Relaxed structures from a DFT study of Cr at the coincidence interface of Cu(111) with β-Si3N4(0001)

They can include metastable forms and reference structures, such as a clean host or a free molecule. Learned potentials proposed many of the starting structures, and made any amorphous part.

A periodic cell (CrCu59N32Si24, net moment 3.3 μB), relaxed in r2SCAN with the first 23 atoms held:
116
Lattice="7.5849 0 0 -3.7924 6.5687 0 0 0 25.8632" pbc="T T T"
N 2.398 0.211 22.353
N 6.218 1.977 22.353
Si 0.215 2.674 22.405
N 0.006 4.386 22.438
N 2.779 4.402 22.353
Si -1.581 5.061 22.405
Si 1.384 5.423 22.405
Si 2.376 1.151 23.797
Si 5.415 1.488 23.797
N 1.024 2.183 23.835
N 3.799 2.197 23.798
Si 3.604 3.951 23.797
N -2.411 4.607 23.835
N 1.406 6.37 23.835
Cu 0.073 2.855 25.473
Cu -1.353 5.094 25.473
Cu 1.299 5.21 25.473
Cu 3.699 0.677 25.832
Cu 5.165 2.87 25.832
Cu 2.532 3.043 25.832
Cu 1.276 0.68 25.851
Cu 6.373 0.77 25.851
Cu 3.747 5.14 25.851
Cu 0.022 4.389 1.667
Cu 1.282 2.212 1.947
Cu -2.493 4.387 1.942
Cu 1.275 6.567 1.947
Cu 0.019 0.01 2.005
Cu -1.198 2.219 1.96
Cu 3.814 2.201 1.98
Cu 2.512 4.416 1.965
Cu -1.248 6.53 1.964
Cu 0.036 1.482 4.021
Cu 2.555 1.463 4.002
Cu 5.099 1.473 4.006
Cu -1.215 3.679 3.972
Cu 1.275 3.673 3.977
Cu 3.823 3.673 4.003
Cu -2.493 5.846 4.023
Cu 0.033 5.832 3.979
Cu 2.55 5.854 4.024
Cu 2.566 2.936 6.035
Cu 1.307 0.748 6.069
Cu 3.836 0.741 6.055
Cu 6.366 0.748 6.072
Cu 0.04 2.944 6.07
Cu 5.106 2.946 6.051
Cu -1.218 5.126 6.075
Cu 1.298 5.125 6.07
Cu 3.838 5.131 6.068
Cu 0.062 0.023 8.127
Cu 2.577 0.032 8.147
Cu 5.114 0.028 8.118
Cu -1.221 2.208 8.136
Cu 1.325 2.21 8.107
Cu 3.843 2.213 8.098
Cu -2.482 4.409 8.13
Cu 0.046 4.402 8.136
Cu 2.589 4.39 8.1
Cu 1.315 3.679 10.142
Cu 0.068 1.511 10.174
Cu 2.602 1.514 10.206
Cu 5.086 1.48 10.205
Cu -1.207 3.687 10.177
Cu 3.857 3.662 10.184
Cu 2.599 5.826 10.152
Cu -2.445 5.877 10.235
Cu 0.082 5.855 10.167
Cr 6.344 0.717 12.248
Cu 1.268 0.933 12.233
Cu 2.496 3.04 12.232
Cu 5.135 3.013 12.242
Cu 3.972 5.129 12.211
Cu 3.806 0.641 12.258
N -0.019 4.371 13.497
N 2.427 0.154 13.649
Si 0.256 2.648 13.618
N 2.697 4.456 13.636
Si -1.651 5.004 13.608
Si 1.303 5.513 13.626
N 6.199 2.044 13.675
N 3.758 2.217 14.988
Si 2.396 1.146 15.073
Si 5.345 1.536 15.1
N 1.002 2.172 15.12
Si 3.548 3.941 15.065
N -2.44 4.607 15.12
N 1.359 6.388 15.147
N -0.015 4.386 16.526
N 2.379 0.227 16.551
N 6.179 1.978 16.558
Si 0.181 2.672 16.559
N 2.77 4.405 16.552
Si -1.599 5.074 16.555
Si 1.368 5.419 16.572
Si 2.395 1.169 18.002
Si 5.365 1.514 18.012
N 0.991 2.181 18.012
N 3.781 2.199 17.99
Si 3.584 3.916 18
N -2.421 4.623 18.014
N 1.397 6.361 18.026
N 2.38 0.225 19.457
N 6.199 1.967 19.462
Si 0.196 2.673 19.472
N -0.004 4.387 19.473
N 2.784 4.402 19.46
Si -1.589 5.071 19.47
Si 1.381 5.417 19.478
Si 2.403 1.169 20.908
Si 5.377 1.507 20.913
N 1.005 2.185 20.923
N 3.793 2.197 20.932
Si 3.6 3.914 20.908
N -2.407 4.618 20.926
N 1.405 6.357 20.929

A periodic cell (CrCu59N32Si24, net moment 3.9 μB), relaxed in r2SCAN with the first 23 atoms held:
116
Lattice="7.5849 0 0 -3.7924 6.5687 0 0 0 25.8632" pbc="T T T"
N 2.398 0.211 22.353
N 6.218 1.977 22.353
Si 0.215 2.674 22.405
N 0.006 4.386 22.438
N 2.779 4.402 22.353
Si -1.581 5.061 22.405
Si 1.384 5.423 22.405
Si 2.376 1.151 23.797
Si 5.415 1.488 23.797
N 1.024 2.183 23.835
N 3.799 2.197 23.798
Si 3.604 3.951 23.797
N -2.411 4.607 23.835
N 1.406 6.37 23.835
Cu 0.073 2.855 25.473
Cu -1.353 5.094 25.473
Cu 1.299 5.21 25.473
Cu 3.699 0.677 25.832
Cu 5.165 2.87 25.832
Cu 2.532 3.043 25.832
Cu 1.276 0.68 25.851
Cu 6.373 0.77 25.851
Cu 3.747 5.14 25.851
Cu 0.018 4.378 1.668
Cu 1.28 2.2 1.948
Cu -2.498 4.376 1.944
Cu 1.271 6.557 1.945
Cu 0.016 0 2.005
Cu -1.204 2.207 1.961
Cu 3.81 2.187 1.98
Cu 2.509 4.405 1.966
Cu -1.253 6.519 1.961
Cu 2.547 1.443 4.009
Cu 0.029 1.462 4.024
Cu 5.091 1.454 4.01
Cu -1.224 3.655 3.969
Cu 1.269 3.651 3.975
Cu 3.813 3.651 4.006
Cu -2.502 5.827 4.022
Cu 0.027 5.811 3.972
Cu 2.542 5.834 4.022
Cu 1.29 0.717 6.075
Cu 3.826 0.709 6.051
Cu 6.356 0.717 6.076
Cu 0.029 2.913 6.068
Cu 2.55 2.911 6.051
Cu 5.094 2.916 6.056
Cu -1.228 5.092 6.053
Cu 1.292 5.095 6.065
Cu 3.823 5.103 6.068
Cu -1.236 2.161 8.139
Cu 1.295 2.163 8.119
Cu 3.825 2.172 8.098
Cu -2.494 4.377 8.112
Cu 0.038 4.362 8.114
Cu 2.576 4.369 8.128
Cu -1.235 6.549 8.114
Cu 1.31 6.556 8.121
Cu -3.759 6.551 8.157
Cu -1.21 3.646 10.134
Cu 1.308 3.624 10.139
Cu 0.055 5.796 10.132
Cu 2.569 1.43 10.167
Cu 5.06 1.439 10.206
Cu 0.021 1.466 10.239
Cu 3.863 3.626 10.177
Cu -2.462 5.831 10.225
Cu 2.554 5.798 10.239
Cu 3.809 0.551 12.206
Cu 6.255 0.59 12.235
Cu 1.191 0.823 12.247
Cu 5.229 2.974 12.215
Cu 4 5.112 12.227
Cr 2.558 2.941 12.317
N 0 4.382 13.512
N 6.252 2.019 13.646
Si 0.281 2.647 13.624
Si -1.627 5.015 13.621
Si 1.339 5.511 13.619
N 2.45 0.162 13.657
N 2.71 4.436 13.658
N 3.782 2.221 14.955
Si 2.415 1.151 15.082
Si 5.388 1.542 15.066
N 1.024 2.174 15.139
Si 3.571 3.944 15.083
N -2.425 4.614 15.125
N 1.383 6.395 15.128
N 6.19 1.985 16.549
N 0 4.392 16.526
N 2.402 0.231 16.556
Si 0.194 2.676 16.565
N 2.783 4.411 16.555
Si -1.582 5.08 16.561
Si 1.381 5.429 16.561
Si 2.405 1.174 18.007
Si 5.375 1.52 18.003
N 1 2.183 18.018
N 3.79 2.207 17.983
Si 3.594 3.922 18.005
N -2.411 4.629 18.015
N 1.407 6.367 18.018
N 2.389 0.229 19.459
N 6.203 1.971 19.459
Si 0.2 2.676 19.475
N 0.002 4.391 19.472
N 2.79 4.407 19.46
Si -1.582 5.075 19.473
Si 1.386 5.422 19.474
Si 2.407 1.172 20.911
Si 5.38 1.509 20.911
N 1.007 2.186 20.924
N 3.796 2.199 20.929
Si 3.602 3.916 20.91
N -2.404 4.62 20.924
N 1.408 6.359 20.927

A periodic cell (CrCu59N32Si24, net moment 3.9 μB), relaxed in r2SCAN with the first 23 atoms held:
116
Lattice="7.5849 0 0 -3.7924 6.5687 0 0 0 25.8632" pbc="T T T"
N 2.398 0.211 22.353
N 6.218 1.977 22.353
Si 0.215 2.674 22.405
N 0.006 4.386 22.438
N 2.779 4.402 22.353
Si -1.581 5.061 22.405
Si 1.384 5.423 22.405
Si 2.376 1.151 23.797
Si 5.415 1.488 23.797
N 1.024 2.183 23.835
N 3.799 2.197 23.798
Si 3.604 3.951 23.797
N -2.411 4.607 23.835
N 1.406 6.37 23.835
Cu 0.073 2.855 25.473
Cu -1.353 5.094 25.473
Cu 1.299 5.21 25.473
Cu 3.699 0.677 25.832
Cu 5.165 2.87 25.832
Cu 2.532 3.043 25.832
Cu 1.276 0.68 25.851
Cu 6.373 0.77 25.851
Cu 3.747 5.14 25.851
Cu -0.009 4.38 1.669
Cu 1.248 2.207 1.941
Cu -2.526 4.375 1.95
Cu 1.246 6.559 1.946
Cu 7.577 0.002 2.006
Cu -1.234 2.208 1.97
Cu 3.783 2.191 1.981
Cu 2.481 4.409 1.962
Cu -1.277 6.521 1.96
Cu 2.492 1.449 3.998
Cu -0.024 1.467 4.023
Cu 5.038 1.457 4.012
Cu -1.277 3.661 3.984
Cu 1.214 3.658 3.972
Cu 3.76 3.656 4.011
Cu -2.551 5.829 4.025
Cu -0.026 5.815 3.978
Cu 2.492 5.839 4.024
Cu 3.745 0.721 6.046
Cu 2.475 2.913 6.045
Cu 1.212 0.724 6.065
Cu 6.279 0.726 6.078
Cu -0.046 2.921 6.074
Cu 5.019 2.921 6.064
Cu -1.304 5.102 6.076
Cu 1.216 5.101 6.069
Cu 3.75 5.108 6.074
Cu 2.45 0.011 8.122
Cu 4.99 0.006 8.11
Cu 1.203 2.169 8.115
Cu 3.734 2.183 8.104
Cu -0.056 4.374 8.133
Cu 2.48 4.356 8.125
Cu 4.991 4.383 8.133
Cu 6.26 2.174 8.152
Cu 3.726 6.559 8.154
Cu -0.124 5.828 10.131
Cu -0.068 1.473 10.241
Cu 2.477 1.488 10.202
Cu 4.968 1.477 10.219
Cu 1.155 3.601 10.157
Cu 3.76 3.625 10.216
Cu -1.328 3.66 10.167
Cu -2.575 5.848 10.226
Cr 2.389 5.797 10.31
Cu 3.789 0.626 12.223
Cu 1.182 0.878 12.247
Cu 2.414 3.008 12.228
Cu 6.25 0.663 12.295
Cu 5.142 2.987 12.263
Cu 3.97 5.122 12.281
N 0.027 4.412 13.495
N 2.441 0.172 13.643
Si 0.296 2.684 13.625
Si -1.61 5.022 13.623
Si 1.396 5.504 13.609
N 6.255 2.086 13.678
N 2.725 4.389 13.659
N 3.811 2.201 14.996
Si 2.432 1.155 15.073
Si 5.41 1.544 15.085
N 1.045 2.189 15.125
Si 3.591 3.917 15.081
N -2.408 4.612 15.125
N 1.427 6.391 15.117
N 0.017 4.395 16.52
N 2.409 0.233 16.551
N 6.217 1.98 16.562
Si 0.215 2.679 16.561
N 2.8 4.401 16.553
Si -1.569 5.081 16.56
Si 1.405 5.424 16.554
Si 2.42 1.173 18.004
Si 5.391 1.516 18.007
N 1.018 2.187 18.017
N 3.807 2.202 17.992
Si 3.608 3.918 18.004
N -2.398 4.626 18.015
N 1.422 6.363 18.013
N 2.397 0.228 19.459
N 6.216 1.967 19.463
Si 0.211 2.675 19.473
N 0.011 4.389 19.471
N 2.799 4.406 19.459
Si -1.573 5.074 19.472
Si 1.395 5.42 19.47
Si 2.411 1.171 20.91
Si 5.384 1.507 20.91
N 1.013 2.187 20.927
N 3.801 2.199 20.932
Si 3.606 3.916 20.909
N -2.4 4.619 20.924
N 1.412 6.357 20.925

A periodic cell (CrCu59N32Si24, net moment 4 μB), relaxed in r2SCAN with the first 23 atoms held:
116
Lattice="7.5849 0 0 -3.7924 6.5687 0 0 0 25.8632" pbc="T T T"
N 2.398 0.211 22.353
N 6.218 1.977 22.353
Si 0.215 2.674 22.405
N 0.006 4.386 22.438
N 2.779 4.402 22.353
Si -1.581 5.061 22.405
Si 1.384 5.423 22.405
Si 2.376 1.151 23.797
Si 5.415 1.488 23.797
N 1.024 2.183 23.835
N 3.799 2.197 23.798
Si 3.604 3.951 23.797
N -2.411 4.607 23.835
N 1.406 6.37 23.835
Cu 0.073 2.855 25.473
Cu -1.353 5.094 25.473
Cu 1.299 5.21 25.473
Cu 3.699 0.677 25.832
Cu 5.165 2.87 25.832
Cu 2.532 3.043 25.832
Cu 1.276 0.68 25.851
Cu 6.373 0.77 25.851
Cu 3.747 5.14 25.851
Cu 0.003 4.386 1.667
Cu 1.262 2.21 1.944
Cu -2.515 4.383 1.944
Cu 1.257 6.565 1.948
Cu 0.002 0.007 2.007
Cu -1.22 2.213 1.963
Cu 3.795 2.196 1.981
Cu 2.492 4.414 1.965
Cu -1.266 6.527 1.964
Cu -0.002 1.476 4.025
Cu 2.517 1.46 4.006
Cu 5.062 1.468 4.011
Cu -1.254 3.672 3.963
Cu 1.239 3.669 3.974
Cu 3.783 3.668 4.008
Cu -2.531 5.84 4.025
Cu -0.001 5.826 3.978
Cu 2.514 5.85 4.03
Cu 3.785 0.729 6.049
Cu 2.507 2.937 6.05
Cu 5.054 2.939 6.048
Cu 1.245 0.738 6.069
Cu 6.312 0.74 6.089
Cu -0.02 2.942 6.057
Cu -1.272 5.11 6.056
Cu 1.25 5.116 6.081
Cu 3.779 5.125 6.085
Cu 5.045 0.017 8.139
Cu 1.223 2.206 8.092
Cu 3.787 2.205 8.081
Cu 6.297 2.198 8.144
Cu -0.022 4.393 8.13
Cu 5.033 4.396 8.124
Cu -1.293 6.567 8.106
Cu 7.569 0.015 8.172
Cu 2.522 4.39 8.158
Cu -0.051 1.503 10.243
Cr 2.507 1.511 10.184
Cu 5.038 1.471 10.217
Cu -1.28 3.685 10.166
Cu 1.215 3.691 10.167
Cu 3.807 3.673 10.216
Cu -2.532 5.845 10.242
Cu -0.01 5.84 10.166
Cu 2.495 5.832 10.253
Cu 3.785 0.646 12.27
Cu 6.234 0.612 12.254
Cu 1.176 0.87 12.271
Cu 2.425 3.011 12.253
Cu 5.129 2.974 12.25
Cu 3.939 5.122 12.259
N 0.007 4.397 13.493
Si 0.282 2.674 13.625
Si -1.634 5.005 13.616
Si 1.37 5.497 13.622
N 2.423 0.153 13.659
N 6.249 2.046 13.652
N 2.711 4.404 13.67
N 3.799 2.197 14.988
Si 2.42 1.147 15.079
Si 5.4 1.535 15.077
N 1.034 2.184 15.124
Si 3.577 3.916 15.083
N -2.417 4.597 15.125
N 1.404 6.386 15.126
N 0.008 4.39 16.523
N 2.397 0.226 16.554
N 6.208 1.975 16.554
Si 0.206 2.675 16.561
N 2.791 4.397 16.557
Si -1.578 5.074 16.559
Si 1.394 5.42 16.56
Si 2.413 1.169 18.005
Si 5.384 1.513 18.005
N 1.01 2.183 18.016
N 3.799 2.198 17.99
Si 3.601 3.914 18.006
N -2.404 4.621 18.015
N 1.415 6.36 18.016
N 2.392 0.225 19.459
N 6.211 1.966 19.46
Si 0.206 2.674 19.473
N 0.007 4.388 19.472
N 2.795 4.403 19.461
Si -1.578 5.072 19.472
Si 1.391 5.418 19.473
Si 2.409 1.17 20.91
Si 5.383 1.507 20.91
N 1.011 2.186 20.925
N 3.799 2.197 20.931
Si 3.605 3.914 20.91
N -2.401 4.617 20.925
N 1.41 6.357 20.926

A periodic cell (CrCu59N32Si24, net moment 4.2 μB), relaxed in r2SCAN with the first 23 atoms held:
116
Lattice="7.5849 0 0 -3.7924 6.5687 0 0 0 25.8632" pbc="T T T"
N 2.398 0.211 22.353
N 6.218 1.977 22.353
Si 0.215 2.674 22.405
N 0.006 4.386 22.438
N 2.779 4.402 22.353
Si -1.581 5.061 22.405
Si 1.384 5.423 22.405
Si 2.376 1.151 23.797
Si 5.415 1.488 23.797
N 1.024 2.183 23.835
N 3.799 2.197 23.798
Si 3.604 3.951 23.797
N -2.411 4.607 23.835
N 1.406 6.37 23.835
Cu 0.073 2.855 25.473
Cu -1.353 5.094 25.473
Cu 1.299 5.21 25.473
Cu 3.699 0.677 25.832
Cu 5.165 2.87 25.832
Cu 2.532 3.043 25.832
Cu 1.276 0.68 25.851
Cu 6.373 0.77 25.851
Cu 3.747 5.14 25.851
Cu -0.007 4.386 1.67
Cu 1.252 2.211 1.948
Cu 1.247 6.565 1.95
Cu 7.579 0.008 2.008
Cu -1.231 2.215 1.973
Cu 3.784 2.197 1.983
Cu -2.522 4.382 1.952
Cu 2.483 4.415 1.966
Cu -1.275 6.53 1.969
Cu -0.018 1.478 4.031
Cu 2.5 1.464 4.018
Cu 5.042 1.468 4.014
Cu -1.27 3.673 3.987
Cu 1.221 3.669 3.983
Cu 3.764 3.667 4.015
Cu -2.548 5.842 4.031
Cu -0.02 5.827 3.986
Cu 2.495 5.85 4.027
Cu 1.221 0.749 6.083
Cu 3.758 0.736 6.064
Cu 6.284 0.742 6.078
Cu -0.035 2.938 6.087
Cu 2.481 2.938 6.075
Cu 5.024 2.937 6.06
Cu -1.296 5.12 6.077
Cu 1.224 5.117 6.086
Cu 3.747 5.123 6.078
Cu 2.463 0.029 8.126
Cu 5.016 0.017 8.131
Cu 7.53 0.008 8.137
Cu 3.744 2.205 8.118
Cu 6.267 2.193 8.137
Cu 4.988 4.402 8.11
Cu 1.214 2.21 8.172
Cu -0.046 4.39 8.153
Cu 2.469 4.384 8.196
Cu -1.371 3.684 10.126
Cu -0.072 5.874 10.128
Cu -0.095 1.441 10.208
Cu 2.515 1.482 10.209
Cu 4.989 1.472 10.218
Cu 3.761 3.647 10.225
Cu 2.465 5.846 10.237
Cu -2.566 5.865 10.213
Cr 1.131 3.64 10.489
Cu 3.8 0.604 12.237
Cu 6.247 0.604 12.247
Cu 1.194 0.913 12.217
Cu 5.196 2.988 12.238
Cu 3.954 5.124 12.238
Cu 2.627 2.896 12.378
N 0.025 4.387 13.466
N 2.429 0.154 13.638
N 6.264 2.033 13.65
Si 0.297 2.657 13.606
Si -1.622 5.005 13.601
Si 1.383 5.492 13.614
N 2.739 4.416 13.669
N 3.805 2.198 14.974
Si 2.428 1.14 15.067
Si 5.408 1.531 15.069
N 1.044 2.181 15.114
Si 3.597 3.921 15.084
N -2.396 4.594 15.117
N 1.409 6.381 15.119
N 2.408 0.225 16.547
N 6.214 1.971 16.548
N 0.02 4.386 16.514
Si 0.214 2.67 16.552
N 2.805 4.4 16.554
Si -1.565 5.071 16.554
Si 1.404 5.417 16.555
Si 2.419 1.167 18
Si 5.391 1.511 18
N 1.015 2.18 18.01
N 3.806 2.198 17.983
Si 3.61 3.914 18.005
N -2.394 4.62 18.011
N 1.421 6.358 18.011
N 2.397 0.225 19.456
N 6.215 1.964 19.457
Si 0.211 2.671 19.469
N 0.012 4.386 19.468
N 2.801 4.403 19.457
Si -1.572 5.071 19.47
Si 1.397 5.417 19.47
Si 2.411 1.17 20.909
Si 5.385 1.506 20.908
N 1.012 2.185 20.924
N 3.801 2.197 20.928
Si 3.607 3.914 20.91
N -2.399 4.617 20.923
N 1.413 6.356 20.923

A periodic cell (CrCu60N32Si24, net moment 3.3 μB), relaxed in r2SCAN with the first 23 atoms held:
117
Lattice="7.5849 0 0 -3.7924 6.5687 0 0 0 25.8632" pbc="T T T"
N 2.398 0.211 22.353
N 6.218 1.977 22.353
Si 0.215 2.674 22.405
N 0.006 4.386 22.438
N 2.779 4.402 22.353
Si -1.581 5.061 22.405
Si 1.384 5.423 22.405
Si 2.376 1.151 23.797
Si 5.415 1.488 23.797
N 1.024 2.183 23.835
N 3.799 2.197 23.798
Si 3.604 3.951 23.797
N -2.411 4.607 23.835
N 1.406 6.37 23.835
Cu 0.073 2.855 25.473
Cu -1.353 5.094 25.473
Cu 1.299 5.21 25.473
Cu 3.699 0.677 25.832
Cu 5.165 2.87 25.832
Cu 2.532 3.043 25.832
Cu 1.276 0.68 25.851
Cu 6.373 0.77 25.851
Cu 3.747 5.14 25.851
Cu 0.006 4.386 1.653
Cu -1.211 2.217 1.94
Cu 1.267 2.21 1.92
Cu -2.508 4.382 1.921
Cu 2.493 4.417 1.938
Cu -1.264 6.525 1.939
Cu 1.259 6.566 1.922
Cu 0.006 0.007 1.983
Cu 3.799 2.197 1.961
Cu -1.245 3.673 3.931
Cu 1.247 3.667 3.928
Cu 0.005 5.827 3.931
Cu 0.007 1.477 3.973
Cu 2.526 1.46 3.967
Cu 5.07 1.469 3.968
Cu 3.79 3.668 3.966
Cu -2.521 5.84 3.972
Cu 2.521 5.849 3.972
Cu 1.252 0.735 5.999
Cu 3.796 0.737 5.999
Cu 6.332 0.733 6.001
Cu 0 2.931 5.991
Cu 2.524 2.93 5.998
Cu 5.059 2.934 5.999
Cu -1.264 5.12 5.991
Cu 1.264 5.119 5.991
Cu 3.794 5.133 5.999
Cu 2.49 0.033 8.025
Cu 5.087 0.023 8.025
Cu 1.255 2.168 8.022
Cu 6.316 2.162 8.029
Cu -0.004 4.392 7.99
Cu 2.561 4.409 8.026
Cu 5.028 4.415 8.023
Cu -0.004 0.012 8.114
Cu 3.79 2.201 8.068
Cu -1.323 3.628 9.925
Cu 1.317 3.636 9.921
Cu -0.013 5.919 9.923
Cu -0.032 1.498 10.204
Cu 2.522 1.5 10.162
Cu 5.027 1.463 10.167
Cu 3.809 3.65 10.163
Cu 2.512 5.816 10.205
Cu -2.502 5.866 10.201
Cr 0.002 4.395 11.789
Cu 3.748 0.54 12.174
Cu 6.215 0.592 12.226
Cu 1.183 0.907 12.226
Cu 5.258 3.003 12.175
Cu 2.368 3.07 12.174
Cu 3.973 5.11 12.227
N 2.383 0.188 13.672
N 6.244 1.988 13.673
Si 0.271 2.614 13.705
N 2.756 4.426 13.674
Si -1.673 5.048 13.703
Si 1.411 5.512 13.705
N 0.003 4.392 13.761
N 3.796 2.199 15.023
Si 2.429 1.147 15.108
Si 5.392 1.544 15.109
Si 3.567 3.909 15.109
N 1.043 2.173 15.181
N -2.437 4.598 15.181
N 1.405 6.399 15.182
N 2.408 0.219 16.579
N 6.206 1.988 16.581
Si 0.206 2.677 16.603
N 0.004 4.389 16.577
N 2.776 4.392 16.58
Si -1.58 5.07 16.602
Si 1.386 5.42 16.603
Si 2.416 1.165 18.026
Si 5.383 1.519 18.026
N 1.013 2.177 18.044
N 3.797 2.199 18.009
Si 3.593 3.912 18.026
N -2.415 4.621 18.044
N 1.416 6.367 18.045
N 2.395 0.221 19.474
N 6.211 1.972 19.475
Si 0.206 2.674 19.492
N 0.005 4.388 19.489
N 2.787 4.401 19.475
Si -1.579 5.07 19.491
Si 1.388 5.418 19.492
Si 2.411 1.171 20.918
Si 5.38 1.509 20.919
N 1.014 2.185 20.934
N 3.798 2.197 20.936
Si 3.603 3.912 20.918
N -2.405 4.615 20.934
N 1.408 6.361 20.935

A slab (CrCu60N32Si24, net moment 2 μB), relaxed in r2SCAN with the first 23 atoms held:
117
Lattice="7.5849 0 0 -3.7924 6.5687 0 0 0 37.65" pbc="T T F"
N 2.398 0.211 15.464
N 6.218 1.977 15.464
Si 0.215 2.674 15.516
N 0.006 4.386 15.549
N 2.779 4.402 15.464
Si -1.581 5.061 15.516
Si 1.384 5.423 15.516
Si 2.376 1.151 16.909
Si 5.415 1.488 16.909
N 1.024 2.183 16.947
N 3.798 2.197 16.91
Si 3.604 3.951 16.909
N -2.411 4.607 16.947
N 1.406 6.37 16.947
Cu 0.073 2.856 18.585
Cu -1.353 5.094 18.585
Cu 1.298 5.21 18.585
Cu 3.698 0.677 18.944
Cu 5.165 2.87 18.944
Cu 2.532 3.043 18.944
Cu 1.276 0.68 18.962
Cu 6.373 0.77 18.962
Cu 3.747 5.14 18.962
Cr 3.563 6.405 6.256
N -0.056 4.431 6.515
Si -1.705 5.151 6.711
Si 1.354 5.508 6.702
N 1.928 0.257 6.754
N 6.482 1.674 6.806
N 2.869 4.71 6.85
Si 0.025 2.844 7.076
N 3.794 2.195 8.003
Si 2.364 1.185 8.109
Si 5.378 1.476 8.14
Si 3.618 3.915 8.168
N -2.322 4.478 8.222
N 1.219 6.364 8.244
N 1.117 2.407 8.281
N 2.324 0.255 9.618
N 6.225 1.921 9.639
N 2.823 4.436 9.65
Si 0.197 2.693 9.737
N -0.007 4.396 9.686
Si -1.585 5.091 9.661
Si 1.386 5.415 9.667
Si 2.411 1.168 11.092
Si 5.382 1.505 11.1
N 3.799 2.201 11.07
Si 3.604 3.923 11.104
N -2.4 4.624 11.123
N 1.403 6.355 11.128
N 1.016 2.191 11.154
N 2.396 0.228 12.557
N 6.207 1.964 12.563
Si 0.201 2.674 12.602
N 0.005 4.386 12.598
N 2.796 4.402 12.566
Si -1.577 5.074 12.58
Si 1.391 5.416 12.584
Si 2.411 1.167 14.015
Si 5.381 1.506 14.018
N 1.01 2.18 14.043
N 3.798 2.198 14.037
Si 3.604 3.916 14.017
N -2.403 4.621 14.034
N 1.411 6.357 14.037
Cu 0.005 4.387 20.654
Cu -1.215 2.215 20.94
Cu 1.266 2.21 20.926
Cu -2.512 4.383 20.927
Cu 2.494 4.416 20.939
Cu -1.267 6.528 20.939
Cu 1.258 6.568 20.927
Cu 0.004 0.008 20.982
Cu 3.797 2.198 20.958
Cu 0.001 1.478 23.006
Cu 2.521 1.46 22.987
Cu 5.066 1.472 22.989
Cu -1.251 3.67 22.96
Cu 1.244 3.67 22.956
Cu 3.783 3.67 22.988
Cu -2.528 5.844 23.007
Cu -0.002 5.832 22.959
Cu 2.52 5.85 23.005
Cu 3.791 0.737 25.037
Cu -0.003 2.937 25.049
Cu 2.515 2.931 25.035
Cu 5.053 2.938 25.036
Cu 1.252 5.121 25.049
Cu 1.253 0.742 25.061
Cu 6.318 0.738 25.062
Cu -1.266 5.117 25.051
Cu 3.789 5.126 25.061
Cu 2.519 0.012 27.103
Cu 5.046 0.012 27.11
Cu 7.574 0.014 27.141
Cu -1.273 2.206 27.1
Cu 1.252 2.207 27.111
Cu 3.782 2.203 27.096
Cu -2.535 4.395 27.112
Cu -0.011 4.393 27.124
Cu 2.516 4.395 27.1
Cu 2.497 1.465 29.137
Cu 5.059 1.467 29.137
Cu 3.776 3.685 29.137
Cu -0.017 1.513 29.185
Cu -1.264 3.675 29.186
Cu 1.234 3.677 29.188
Cu -2.512 5.84 29.184
Cu -0.016 5.837 29.186
Cu 2.482 5.835 29.187
Cu 1.247 0.746 31.134
Cu 6.307 0.743 31.135
Cu 3.779 0.787 31.123
Cu 2.553 2.913 31.123
Cu 5.004 2.913 31.122
Cu 3.781 5.127 31.135
